Relaxed structures from a DFT study of a single Au adatom on Au(111) under 1.5% of biaxial tension

They can include metastable forms and reference structures, such as a clean host or a free molecule. Learned potentials proposed many of the starting structures, and made any amorphous part.

A clean slab (Au64), relaxed in r2SCAN+rVV10 with the first 32 atoms held:
64
Lattice="11.7725 0 0 5.8863 10.1953 0 0 0 22.6" pbc="T T F"
Au 1.472 0.85 2
Au 4.415 0.85 2
Au 7.358 0.85 2
Au 10.301 0.85 2
Au 2.943 3.398 2
Au 5.886 3.398 2
Au 8.829 3.398 2
Au 11.773 3.398 2
Au 4.415 5.947 2
Au 7.358 5.947 2
Au 10.301 5.947 2
Au 13.244 5.947 2
Au 5.886 8.496 2
Au 8.829 8.496 2
Au 11.773 8.496 2
Au 14.716 8.496 2
Au 2.943 1.699 4.367
Au 5.886 1.699 4.367
Au 8.829 1.699 4.367
Au 11.773 1.699 4.367
Au 4.415 4.248 4.367
Au 7.358 4.248 4.367
Au 10.301 4.248 4.367
Au 13.244 4.248 4.367
Au 5.886 6.797 4.367
Au 8.829 6.797 4.367
Au 11.773 6.797 4.367
Au 14.716 6.797 4.367
Au 7.358 9.346 4.367
Au 10.301 9.346 4.367
Au 13.244 9.346 4.367
Au 16.187 9.346 4.367
Au 0 0 6.655
Au 2.943 0 6.655
Au 5.886 0 6.655
Au 8.829 0 6.655
Au 1.472 2.549 6.655
Au 4.415 2.549 6.655
Au 7.358 2.549 6.655
Au 10.301 2.549 6.655
Au 2.943 5.098 6.655
Au 5.886 5.098 6.655
Au 8.829 5.098 6.655
Au 11.773 5.098 6.655
Au 4.415 7.646 6.655
Au 7.358 7.646 6.655
Au 10.301 7.646 6.655
Au 13.244 7.646 6.655
Au 1.472 0.85 8.98
Au 4.415 0.85 8.98
Au 7.358 0.85 8.98
Au 10.301 0.85 8.98
Au 2.943 3.398 8.98
Au 5.886 3.398 8.98
Au 8.829 3.398 8.98
Au 11.773 3.398 8.98
Au 4.415 5.947 8.98
Au 7.358 5.947 8.98
Au 10.301 5.947 8.98
Au 13.244 5.947 8.98
Au 5.886 8.496 8.98
Au 8.829 8.496 8.98
Au 11.773 8.496 8.98
Au 14.716 8.496 8.98

A clean slab (Au64), relaxed in PBEsol with the first 32 atoms held:
64
Lattice="11.7222 0 0 5.8611 10.1518 0 0 0 22.5035" pbc="T T F"
Au 1.465 0.846 1.992
Au 4.396 0.846 1.992
Au 7.326 0.846 1.992
Au 10.257 0.846 1.992
Au 2.931 3.384 1.992
Au 5.861 3.384 1.992
Au 8.792 3.384 1.992
Au 11.722 3.384 1.992
Au 4.396 5.922 1.992
Au 7.326 5.922 1.992
Au 10.257 5.922 1.992
Au 13.188 5.922 1.992
Au 5.861 8.46 1.992
Au 8.792 8.46 1.992
Au 11.722 8.46 1.992
Au 14.653 8.46 1.992
Au 2.931 1.692 4.349
Au 5.861 1.692 4.349
Au 8.792 1.692 4.349
Au 11.722 1.692 4.349
Au 4.396 4.23 4.349
Au 7.326 4.23 4.349
Au 10.257 4.23 4.349
Au 13.188 4.23 4.349
Au 5.861 6.768 4.349
Au 8.792 6.768 4.349
Au 11.722 6.768 4.349
Au 14.653 6.768 4.349
Au 7.326 9.306 4.349
Au 10.257 9.306 4.349
Au 13.188 9.306 4.349
Au 16.118 9.306 4.349
Au 0 0 6.627
Au 2.931 0 6.627
Au 5.861 0 6.627
Au 8.792 0 6.627
Au 1.465 2.538 6.627
Au 4.396 2.538 6.627
Au 7.326 2.538 6.627
Au 10.257 2.538 6.627
Au 2.931 5.076 6.627
Au 5.861 5.076 6.627
Au 8.792 5.076 6.627
Au 11.722 5.076 6.627
Au 4.396 7.614 6.627
Au 7.326 7.614 6.627
Au 10.257 7.614 6.627
Au 13.188 7.614 6.627
Au 1.465 0.846 8.932
Au 4.396 0.846 8.932
Au 7.326 0.846 8.932
Au 10.257 0.846 8.932
Au 2.931 3.384 8.932
Au 5.861 3.384 8.932
Au 8.792 3.384 8.932
Au 11.722 3.384 8.932
Au 4.396 5.922 8.932
Au 7.326 5.922 8.932
Au 10.257 5.922 8.932
Au 13.188 5.922 8.932
Au 5.861 8.46 8.932
Au 8.792 8.46 8.932
Au 11.722 8.46 8.932
Au 14.653 8.46 8.932

A clean slab (Au64), relaxed in RPBE with the first 32 atoms held:
64
Lattice="12.0525 0 0 6.0262 10.4377 0 0 0 23.1374" pbc="T T F"
Au 1.507 0.87 2.048
Au 4.52 0.87 2.048
Au 7.533 0.87 2.048
Au 10.546 0.87 2.048
Au 3.013 3.479 2.048
Au 6.026 3.479 2.048
Au 9.039 3.479 2.048
Au 12.052 3.479 2.048
Au 4.52 6.089 2.048
Au 7.533 6.089 2.048
Au 10.546 6.089 2.048
Au 13.559 6.089 2.048
Au 6.026 8.698 2.048
Au 9.039 8.698 2.048
Au 12.053 8.698 2.048
Au 15.066 8.698 2.048
Au 3.013 1.74 4.471
Au 6.026 1.74 4.471
Au 9.039 1.74 4.471
Au 12.053 1.74 4.471
Au 4.52 4.349 4.471
Au 7.533 4.349 4.471
Au 10.546 4.349 4.471
Au 13.559 4.349 4.471
Au 6.026 6.958 4.471
Au 9.039 6.958 4.471
Au 12.053 6.958 4.471
Au 15.066 6.958 4.471
Au 7.533 9.568 4.471
Au 10.546 9.568 4.471
Au 13.559 9.568 4.471
Au 16.572 9.568 4.471
Au 0 0 6.811
Au 3.013 0 6.811
Au 6.026 0 6.811
Au 9.039 0 6.811
Au 1.507 2.609 6.811
Au 4.52 2.609 6.811
Au 7.533 2.609 6.811
Au 10.546 2.609 6.811
Au 3.013 5.219 6.811
Au 6.026 5.219 6.811
Au 9.039 5.219 6.811
Au 12.053 5.219 6.811
Au 4.52 7.828 6.811
Au 7.533 7.828 6.811
Au 10.546 7.828 6.811
Au 13.559 7.828 6.811
Au 1.507 0.87 9.192
Au 4.52 0.87 9.192
Au 7.533 0.87 9.192
Au 10.546 0.87 9.192
Au 3.013 3.479 9.192
Au 6.026 3.479 9.192
Au 9.039 3.479 9.192
Au 12.052 3.479 9.192
Au 4.52 6.089 9.192
Au 7.533 6.089 9.192
Au 10.546 6.089 9.192
Au 13.559 6.089 9.192
Au 6.026 8.698 9.192
Au 9.039 8.698 9.192
Au 12.053 8.698 9.192
Au 15.066 8.698 9.192
